Relaxed structures from a DFT study of the coincidence interface of B20 CoSi(001) with TiN(001)

They can include metastable forms and reference structures, such as a clean host or a free molecule. Learned potentials proposed many of the starting structures, and made any amorphous part.

A slab (Co48N36Si48Ti36), relaxed in r2SCAN with the first 34 atoms held:
168
Lattice="8.7644 0 0 0 8.7644 0 0 0 34.7916" pbc="T T F"
N 5.925 0.057 16.126
N 5.936 2.935 16.122
N 0.02 0.053 16.18
N 2.968 0.06 16.178
N 0.026 2.94 16.152
N 2.959 2.928 16.181
Ti 4.426 4.424 16.174
N 2.962 5.871 16.16
Ti 4.413 7.338 16.165
Ti 1.506 1.495 16.268
Ti 1.539 4.403 16.324
Ti 7.34 4.397 16.325
N 0.062 5.878 16.316
Ti 1.547 7.343 16.251
Ti 7.326 7.345 16.35
Ti 4.462 1.491 16.415
N 5.85 5.879 16.394
Ti 7.349 1.504 16.805
Co 0.425 5.918 18.282
Co 5.097 5.923 18.411
Co 5.052 1.561 18.728
Si 8.507 3.62 18.678
Si 4.158 3.701 18.681
Si 4.182 8.142 18.674
Si 8.553 8.206 18.662
Co 0.649 1.554 18.773
Si 2.768 5.881 19.213
Si 2.824 1.479 19.253
Si 7.205 1.49 19.448
Si 7.161 5.866 19.375
Co 6.333 3.729 19.523
Co 1.906 3.776 19.452
Co 1.953 8.06 19.453
Co 6.362 8.09 19.508
Co 2.969 0.027 7.027
Si 5.373 0.12 7.011
Si 6.408 2.864 7.014
Co 0.045 2.957 7.026
Si 0.135 5.352 7.023
Si 2.882 6.39 7.017
Si 0.647 0.621 7.079
Si 2.37 2.355 7.08
Co 7.311 0.955 7.828
Co 4.473 2.025 7.831
Co 2.041 4.456 7.841
Co 0.977 7.281 7.846
Co 6.929 4.833 7.903
Co 4.851 6.917 7.901
Si 4.472 4.461 7.953
Si 7.307 7.286 7.952
Ti 2.953 0.046 9.255
Ti 0.063 2.939 9.253
Ti 5.827 0.04 9.778
N 4.403 1.493 9.763
N 7.378 1.491 9.753
Ti 5.953 2.946 9.788
N 1.506 4.39 9.782
N 7.375 4.392 9.783
Ti 0.057 5.81 9.805
Ti 2.954 5.942 9.779
N 1.507 7.359 9.788
N 4.408 7.357 9.778
Ti 0.085 0.063 9.862
N 1.506 1.493 9.861
Ti 2.931 2.92 9.864
N 4.43 4.419 9.896
Ti 5.889 5.876 9.873
N 7.349 7.33 9.9
N 0.042 0.03 11.934
N 5.897 0.043 11.894
Ti 4.403 1.47 11.927
Ti 7.378 1.517 11.906
N 5.888 2.943 11.895
N 2.971 2.956 11.929
N 0.054 5.881 11.949
N 2.957 5.869 11.905
N 2.96 0.038 11.956
Ti 1.505 1.491 11.964
N 0.052 2.95 11.962
Ti 1.483 4.388 11.966
Ti 4.435 4.416 12.002
Ti 7.379 4.39 11.981
N 5.892 5.876 11.97
Ti 7.348 7.331 11.993
Ti 1.524 7.361 11.987
Ti 4.402 7.366 11.991
N 7.355 1.493 14.028
Ti 0.015 0.045 14.107
Ti 2.984 0.039 14.112
Ti 5.901 0.062 14.093
N 1.499 1.493 14.124
N 4.435 1.497 14.086
Ti 0.018 2.949 14.137
Ti 2.969 2.946 14.076
Ti 5.919 2.924 14.088
N 1.501 4.408 14.143
N 4.433 4.409 14.098
N 7.351 4.417 14.139
Ti 0.047 5.864 14.138
Ti 2.951 5.882 14.078
Ti 5.902 5.878 14.11
N 1.498 7.345 14.136
N 4.434 7.343 14.086
N 7.351 7.333 14.153
Co 4.123 7.132 20.734
Co 8.526 7.136 20.733
Si 0.648 0.622 20.843
Si 4.999 0.62 20.838
Co 4.102 2.792 20.792
Co 8.511 2.812 20.84
Si 0.604 5.031 20.783
Si 4.979 5.033 20.768
Si 1.974 2.824 21.603
Si 6.352 2.832 21.634
Co 2.853 4.969 21.65
Si 1.991 7.19 21.586
Si 6.373 7.2 21.611
Co 2.865 0.577 21.677
Co 7.257 0.578 21.685
Co 7.239 4.979 21.673
Co 0.663 5.889 22.948
Co 5.039 5.885 22.937
Co 0.667 1.502 22.967
Co 5.046 1.501 22.961
Si 4.167 3.653 23.004
Si 8.558 3.66 23.024
Si 4.173 8.021 22.996
Si 8.563 8.021 23.003
Si 2.805 1.456 23.812
Si 7.187 1.456 23.82
Si 2.801 5.837 23.799
Si 7.18 5.841 23.811
Co 1.936 3.697 23.864
Co 6.31 3.697 23.864
Co 1.937 8.072 23.853
Co 6.317 8.071 23.855
Co 4.112 2.777 25.145
Co 4.112 7.156 25.137
Co 8.496 7.158 25.142
Si 0.616 0.625 25.207
Si 4.996 0.625 25.205
Co 8.495 2.778 25.15
Si 0.615 5.013 25.205
Si 4.993 5.012 25.202
Co 2.86 0.604 26.024
Co 7.241 0.603 26.025
Si 1.979 2.835 26.016
Si 6.359 2.835 26.017
Co 2.859 4.989 26.023
Co 7.24 4.989 26.023
Si 1.98 7.216 26.013
Si 6.361 7.216 26.014
Co 0.616 1.516 27.312
Co 4.998 1.516 27.31
Co 0.616 5.9 27.31
Co 4.997 5.899 27.308
Si 4.156 3.67 27.533
Si 8.539 3.67 27.535
Si 4.157 8.051 27.533
Si 8.539 8.051 27.536
Si 2.77 1.548 28.148
Si 7.152 1.547 28.149
Co 1.963 3.731 28.103
Co 6.344 3.731 28.104
Si 2.77 5.93 28.147
Si 7.151 5.93 28.147
Co 1.963 8.112 28.102
Co 6.344 8.112 28.103

A slab (Co48N36Si48Ti36, net moment 0.5 μB), relaxed in r2SCAN with the first 34 atoms held:
168
Lattice="8.7644 0 0 0 8.7644 0 0 0 34.7916" pbc="T T F"
N 5.925 0.057 16.126
N 5.936 2.935 16.122
N 0.02 0.053 16.18
N 2.968 0.06 16.178
N 0.026 2.94 16.152
N 2.959 2.928 16.181
Ti 4.426 4.424 16.174
N 2.962 5.871 16.16
Ti 4.413 7.338 16.165
Ti 1.506 1.495 16.268
Ti 1.539 4.403 16.324
Ti 7.34 4.397 16.325
N 0.062 5.878 16.316
Ti 1.547 7.343 16.251
Ti 7.326 7.345 16.35
Ti 4.462 1.491 16.415
N 5.85 5.879 16.394
Ti 7.349 1.504 16.805
Co 0.425 5.918 18.282
Co 5.097 5.923 18.411
Co 5.052 1.561 18.728
Si 8.507 3.62 18.678
Si 4.158 3.701 18.681
Si 4.182 8.142 18.674
Si 8.553 8.206 18.662
Co 0.649 1.554 18.773
Si 2.768 5.881 19.213
Si 2.824 1.479 19.253
Si 7.205 1.49 19.448
Si 7.161 5.866 19.375
Co 6.333 3.729 19.523
Co 1.906 3.776 19.452
Co 1.953 8.06 19.453
Co 6.362 8.09 19.508
Co 2.969 0.025 7.026
Si 5.372 0.118 7.012
Si 6.407 2.866 7.014
Co 0.046 2.957 7.026
Si 0.135 5.352 7.021
Si 2.882 6.391 7.015
Si 0.646 0.621 7.08
Si 2.371 2.355 7.079
Co 7.309 0.957 7.827
Co 4.472 2.023 7.83
Co 2.041 4.458 7.839
Co 0.977 7.281 7.845
Co 6.93 4.833 7.903
Co 4.851 6.916 7.901
Si 4.472 4.46 7.952
Si 7.307 7.287 7.952
Ti 2.953 0.045 9.254
Ti 0.062 2.939 9.251
Ti 5.826 0.04 9.778
N 4.403 1.494 9.762
N 7.377 1.491 9.753
Ti 5.952 2.947 9.785
N 1.505 4.39 9.782
N 7.375 4.393 9.782
Ti 0.057 5.81 9.803
Ti 2.954 5.941 9.777
N 1.506 7.359 9.788
N 4.407 7.356 9.777
Ti 0.085 0.063 9.861
N 1.506 1.493 9.86
Ti 2.93 2.92 9.862
N 4.429 4.419 9.895
Ti 5.888 5.875 9.871
N 7.349 7.331 9.899
N 0.041 0.03 11.933
N 5.897 0.044 11.894
Ti 4.402 1.47 11.926
Ti 7.378 1.518 11.904
N 5.888 2.943 11.893
N 2.97 2.957 11.928
N 0.054 5.881 11.947
N 2.956 5.869 11.904
N 2.96 0.039 11.954
Ti 1.505 1.492 11.962
N 0.051 2.95 11.961
Ti 1.483 4.389 11.966
Ti 4.435 4.417 12.002
Ti 7.378 4.391 11.981
N 5.892 5.876 11.968
Ti 7.346 7.33 11.992
Ti 1.524 7.362 11.985
Ti 4.402 7.366 11.989
N 7.354 1.493 14.028
Ti 0.015 0.045 14.107
Ti 2.983 0.04 14.11
Ti 5.9 0.063 14.092
N 1.499 1.493 14.124
N 4.435 1.497 14.085
Ti 0.019 2.948 14.137
Ti 2.969 2.945 14.074
Ti 5.919 2.924 14.087
N 1.501 4.408 14.143
N 4.433 4.409 14.098
N 7.351 4.417 14.139
Ti 0.047 5.864 14.137
Ti 2.951 5.881 14.077
Ti 5.901 5.878 14.113
N 1.498 7.345 14.135
N 4.433 7.344 14.083
N 7.351 7.333 14.153
Co 4.11 7.135 20.735
Co 8.516 7.14 20.735
Si 0.641 0.622 20.839
Si 4.991 0.621 20.835
Co 4.091 2.794 20.795
Co 8.498 2.812 20.843
Si 0.596 5.031 20.781
Si 4.971 5.031 20.775
Si 1.965 2.823 21.607
Si 6.341 2.829 21.641
Si 1.979 7.187 21.591
Si 6.363 7.198 21.615
Co 2.86 0.564 21.68
Co 7.254 0.57 21.688
Co 2.845 4.964 21.653
Co 7.231 4.972 21.673
Co 5.035 5.884 22.943
Co 0.663 1.501 22.967
Co 5.041 1.498 22.963
Si 4.158 3.649 23.01
Si 8.55 3.657 23.028
Co 0.657 5.887 22.95
Si 4.166 8.018 23.006
Si 8.556 8.016 23.009
Si 2.799 1.449 23.818
Si 7.18 1.45 23.825
Si 2.794 5.831 23.805
Si 7.174 5.834 23.817
Co 1.926 3.691 23.879
Co 6.302 3.692 23.88
Co 1.928 8.067 23.87
Co 6.309 8.066 23.871
Co 4.106 7.14 25.146
Si 0.618 0.62 25.223
Si 4.998 0.62 25.221
Co 4.106 2.761 25.153
Co 8.488 2.762 25.157
Si 0.617 5.007 25.222
Si 4.995 5.005 25.219
Co 8.489 7.142 25.151
Co 2.864 0.595 26.044
Co 7.245 0.595 26.044
Si 1.982 2.825 26.036
Si 6.361 2.825 26.037
Co 2.862 4.981 26.042
Co 7.245 4.98 26.044
Si 1.983 7.206 26.033
Si 6.363 7.207 26.034
Co 0.621 1.529 27.323
Co 5.003 1.529 27.323
Co 0.62 5.912 27.322
Co 5.002 5.912 27.321
Si 4.13 3.676 27.585
Si 8.513 3.676 27.588
Si 4.131 8.058 27.588
Si 8.514 8.058 27.588
Si 2.763 1.527 28.207
Si 7.145 1.527 28.207
Co 1.943 3.735 28.161
Co 6.324 3.736 28.161
Si 2.763 5.909 28.206
Si 7.144 5.909 28.206
Co 1.943 8.117 28.16
Co 6.325 8.118 28.161

A slab (Co48N36Si48Ti36), relaxed in r2SCAN with the first 34 atoms held:
168
Lattice="8.7644 0 0 0 8.7644 0 0 0 33.7376" pbc="T T F"
N 0.02 0.053 12.837
N 2.968 0.06 12.835
N 5.925 0.057 12.783
N 0.026 2.94 12.809
N 2.959 2.928 12.838
N 5.936 2.935 12.779
Ti 4.426 4.424 12.831
N 2.962 5.871 12.817
Ti 4.413 7.338 12.822
Ti 1.506 1.495 12.925
Ti 1.547 7.343 12.907
Ti 1.539 4.403 12.981
Ti 7.34 4.397 12.982
N 0.062 5.878 12.973
Ti 7.326 7.345 13.007
Ti 4.462 1.491 13.072
N 5.85 5.879 13.051
Ti 7.349 1.504 13.462
Co 0.425 5.918 14.938
Co 5.097 5.923 15.068
Si 8.507 3.62 15.335
Si 4.158 3.701 15.338
Si 4.182 8.142 15.331
Si 8.553 8.206 15.319
Co 0.649 1.554 15.43
Co 5.052 1.561 15.385
Si 2.824 1.479 15.91
Si 2.768 5.881 15.869
Si 7.161 5.866 16.032
Si 7.205 1.49 16.105
Co 1.906 3.776 16.109
Co 1.953 8.06 16.11
Co 6.333 3.729 16.18
Co 6.362 8.09 16.165
N 1.509 1.493 6.409
N 4.43 1.494 6.389
N 7.353 1.494 6.376
N 1.511 4.42 6.419
N 4.427 4.418 6.421
N 7.353 4.42 6.416
N 1.51 7.334 6.427
N 4.428 7.335 6.421
N 7.353 7.333 6.415
Ti 0.048 0.033 6.585
Ti 2.967 0.037 6.588
Ti 5.892 0.03 6.577
Ti 0.049 2.956 6.582
Ti 2.968 2.953 6.587
Ti 5.893 2.958 6.577
Ti 0.044 5.876 6.622
Ti 2.968 5.876 6.606
Ti 5.898 5.876 6.613
N 0.046 0.036 8.603
N 2.969 0.034 8.592
N 5.895 0.038 8.588
Ti 1.504 1.494 8.63
Ti 4.429 1.496 8.593
Ti 7.359 1.495 8.574
N 0.046 2.951 8.599
N 2.969 2.954 8.595
N 5.895 2.951 8.587
Ti 1.501 4.41 8.63
Ti 4.435 4.41 8.647
Ti 7.355 4.414 8.63
N 2.968 5.875 8.598
N 5.894 5.876 8.628
Ti 4.434 7.341 8.646
Ti 7.355 7.338 8.626
N 0.049 5.876 8.652
Ti 1.501 7.342 8.651
Ti 2.982 0.044 10.738
Ti 5.914 0.065 10.742
N 7.358 1.494 10.709
Ti 2.974 2.947 10.745
Ti 5.916 2.922 10.741
Ti 2.952 5.871 10.723
Ti 5.901 5.878 10.748
Ti 0.014 0.045 10.777
N 1.499 1.493 10.771
N 4.435 1.497 10.762
Ti 0.022 2.946 10.769
N 1.5 4.407 10.816
N 4.438 4.411 10.761
N 7.351 4.419 10.812
Ti 0.045 5.872 10.793
N 1.498 7.346 10.809
N 4.438 7.339 10.758
N 7.352 7.332 10.815
Co 4.103 2.791 17.449
Si 0.603 5.03 17.439
Si 4.978 5.033 17.424
Co 4.122 7.134 17.394
Co 8.527 7.135 17.391
Si 0.646 0.621 17.499
Si 4.998 0.619 17.495
Co 8.511 2.812 17.496
Si 1.991 7.19 18.243
Co 2.863 0.577 18.336
Co 7.254 0.579 18.343
Si 1.975 2.824 18.259
Si 6.352 2.832 18.291
Co 2.851 4.968 18.308
Co 7.237 4.979 18.331
Si 6.374 7.2 18.266
Co 0.667 1.502 19.623
Co 5.045 1.501 19.618
Co 0.662 5.889 19.603
Co 5.038 5.885 19.593
Si 4.173 8.021 19.649
Si 4.166 3.653 19.657
Si 8.559 3.66 19.676
Si 8.563 8.022 19.655
Si 2.807 1.455 20.473
Si 7.189 1.456 20.481
Co 1.935 3.7 20.523
Co 6.31 3.7 20.524
Si 2.803 5.837 20.46
Si 7.182 5.841 20.471
Co 1.936 8.074 20.513
Co 6.316 8.074 20.515
Co 4.124 2.779 21.799
Co 8.507 2.78 21.804
Si 4.993 5.02 21.849
Co 4.124 7.159 21.793
Co 8.508 7.16 21.797
Si 0.616 0.633 21.853
Si 4.996 0.633 21.852
Si 0.615 5.021 21.852
Co 2.853 0.588 22.711
Co 7.235 0.588 22.711
Si 1.985 2.827 22.663
Si 6.365 2.827 22.664
Co 2.853 4.974 22.71
Co 7.234 4.974 22.71
Si 1.986 7.208 22.659
Si 6.366 7.208 22.66
Co 0.674 1.506 23.992
Co 5.056 1.505 23.992
Co 0.674 5.889 23.992
Co 5.056 5.889 23.991
Si 4.174 3.655 24.054
Si 8.557 3.656 24.054
Si 4.174 8.035 24.053
Si 8.557 8.036 24.053
Si 2.808 1.448 24.865
Si 7.19 1.449 24.865
Co 1.929 3.678 24.874
Co 6.311 3.678 24.873
Si 2.808 5.831 24.865
Si 7.19 5.831 24.865
Co 1.929 8.059 24.873
Co 6.311 8.059 24.872
Co 4.172 2.767 26.16
Co 8.554 2.767 26.16
Co 4.172 7.149 26.159
Co 8.555 7.149 26.16
Si 0.631 0.613 26.383
Si 5.013 0.613 26.383
Si 0.631 4.996 26.384
Si 5.013 4.996 26.384
Co 2.825 0.552 26.953
Co 7.207 0.553 26.952
Si 2.018 2.735 26.998
Si 6.4 2.735 26.998
Co 2.825 4.935 26.953
Co 7.208 4.935 26.952
Si 2.018 7.117 26.997
Si 6.4 7.117 26.997

A slab (Co48N36Si48Ti36, net moment 0.7 μB), relaxed in r2SCAN with the first 34 atoms held:
168
Lattice="8.7644 0 0 0 8.7644 0 0 0 33.7376" pbc="T T F"
N 0.02 0.053 12.837
N 2.968 0.06 12.835
N 5.925 0.057 12.783
N 0.026 2.94 12.809
N 2.959 2.928 12.838
N 5.936 2.935 12.779
Ti 4.426 4.424 12.831
N 2.962 5.871 12.817
Ti 4.413 7.338 12.822
Ti 1.506 1.495 12.925
Ti 1.547 7.343 12.907
Ti 1.539 4.403 12.981
Ti 7.34 4.397 12.982
N 0.062 5.878 12.973
Ti 7.326 7.345 13.007
Ti 4.462 1.491 13.072
N 5.85 5.879 13.051
Ti 7.349 1.504 13.462
Co 0.425 5.918 14.938
Co 5.097 5.923 15.068
Si 8.507 3.62 15.335
Si 4.158 3.701 15.338
Si 4.182 8.142 15.331
Si 8.553 8.206 15.319
Co 0.649 1.554 15.43
Co 5.052 1.561 15.385
Si 2.824 1.479 15.91
Si 2.768 5.881 15.869
Si 7.161 5.866 16.032
Si 7.205 1.49 16.105
Co 1.906 3.776 16.109
Co 1.953 8.06 16.11
Co 6.333 3.729 16.18
Co 6.362 8.09 16.165
N 1.509 1.493 6.41
N 4.429 1.494 6.39
N 7.352 1.493 6.377
N 1.51 4.419 6.419
N 4.427 4.418 6.422
N 7.352 4.42 6.417
N 1.509 7.333 6.428
N 4.427 7.335 6.42
N 7.353 7.333 6.417
Ti 0.048 0.032 6.586
Ti 2.967 0.036 6.589
Ti 5.892 0.03 6.578
Ti 0.048 2.956 6.583
Ti 2.967 2.952 6.588
Ti 5.892 2.958 6.578
Ti 0.043 5.875 6.623
Ti 2.968 5.876 6.607
Ti 5.897 5.876 6.613
N 0.045 0.036 8.603
N 2.969 0.034 8.592
N 5.895 0.038 8.588
Ti 1.503 1.494 8.631
Ti 4.428 1.495 8.594
Ti 7.359 1.495 8.574
N 0.045 2.951 8.6
N 2.969 2.955 8.595
N 5.894 2.95 8.588
Ti 1.5 4.409 8.631
Ti 4.435 4.41 8.649
Ti 7.354 4.415 8.631
N 2.967 5.875 8.599
N 5.893 5.876 8.628
Ti 4.434 7.341 8.647
Ti 7.354 7.337 8.627
N 0.049 5.876 8.652
Ti 1.501 7.342 8.652
Ti 2.98 0.044 10.736
Ti 5.913 0.064 10.742
N 7.358 1.494 10.709
Ti 2.974 2.947 10.744
Ti 5.916 2.922 10.741
Ti 2.952 5.871 10.723
Ti 0.013 0.045 10.778
N 1.499 1.493 10.772
N 4.435 1.497 10.762
Ti 0.022 2.945 10.769
N 1.5 4.407 10.816
N 4.438 4.41 10.761
N 7.351 4.419 10.812
Ti 0.044 5.872 10.793
Ti 5.899 5.878 10.752
N 1.498 7.346 10.81
N 4.437 7.34 10.756
N 7.351 7.332 10.816
Si 0.597 5.03 17.439
Si 4.972 5.031 17.431
Co 4.11 7.135 17.395
Co 8.518 7.138 17.394
Si 0.64 0.621 17.497
Si 4.993 0.62 17.492
Co 4.092 2.793 17.453
Co 8.498 2.812 17.499
Si 1.979 7.187 18.248
Co 2.859 0.565 18.337
Co 7.25 0.572 18.345
Si 1.966 2.822 18.265
Si 6.342 2.828 18.299
Co 2.844 4.964 18.309
Co 7.23 4.972 18.33
Si 6.364 7.198 18.271
Co 0.659 1.498 19.624
Co 5.036 1.496 19.62
Co 0.652 5.885 19.606
Co 5.031 5.882 19.598
Si 4.158 3.65 19.664
Si 8.551 3.656 19.682
Si 4.167 8.017 19.66
Si 8.556 8.017 19.662
Si 2.798 1.449 20.479
Si 7.18 1.45 20.486
Co 1.929 3.696 20.532
Co 6.304 3.696 20.532
Si 2.794 5.832 20.466
Si 7.174 5.834 20.478
Co 1.929 8.069 20.522
Co 6.311 8.069 20.523
Co 4.109 2.772 21.807
Co 8.493 2.773 21.81
Co 4.11 7.151 21.803
Co 8.494 7.153 21.806
Si 0.607 0.627 21.858
Si 4.987 0.627 21.856
Si 0.606 5.015 21.858
Si 4.983 5.014 21.855
Co 2.844 0.581 22.726
Co 7.225 0.58 22.726
Si 1.974 2.822 22.669
Si 6.355 2.822 22.67
Co 2.844 4.966 22.726
Co 7.225 4.966 22.725
Si 1.975 7.203 22.667
Si 6.355 7.203 22.667
Co 0.664 1.51 24
Co 5.045 1.51 23.999
Co 0.664 5.893 24.001
Co 5.045 5.893 24
Si 4.155 3.65 24.071
Si 8.537 3.65 24.071
Si 4.155 8.03 24.07
Si 8.538 8.031 24.071
Si 2.788 1.445 24.885
Si 7.171 1.445 24.885
Co 1.907 3.674 24.895
Co 6.289 3.674 24.894
Si 2.788 5.828 24.885
Si 7.171 5.828 24.885
Co 1.907 8.056 24.894
Co 6.289 8.056 24.894
Co 4.149 2.741 26.172
Co 8.531 2.741 26.172
Co 4.149 7.124 26.172
Co 8.531 7.124 26.172
Si 0.639 0.595 26.436
Si 5.021 0.595 26.436
Si 0.639 4.978 26.436
Si 5.021 4.978 26.436
Co 2.827 0.535 27.01
Co 7.209 0.535 27.01
Co 2.827 4.918 27.011
Co 7.209 4.917 27.01
Si 2.007 2.744 27.057
Si 6.389 2.744 27.057
Si 2.007 7.126 27.057
Si 6.389 7.126 27.057
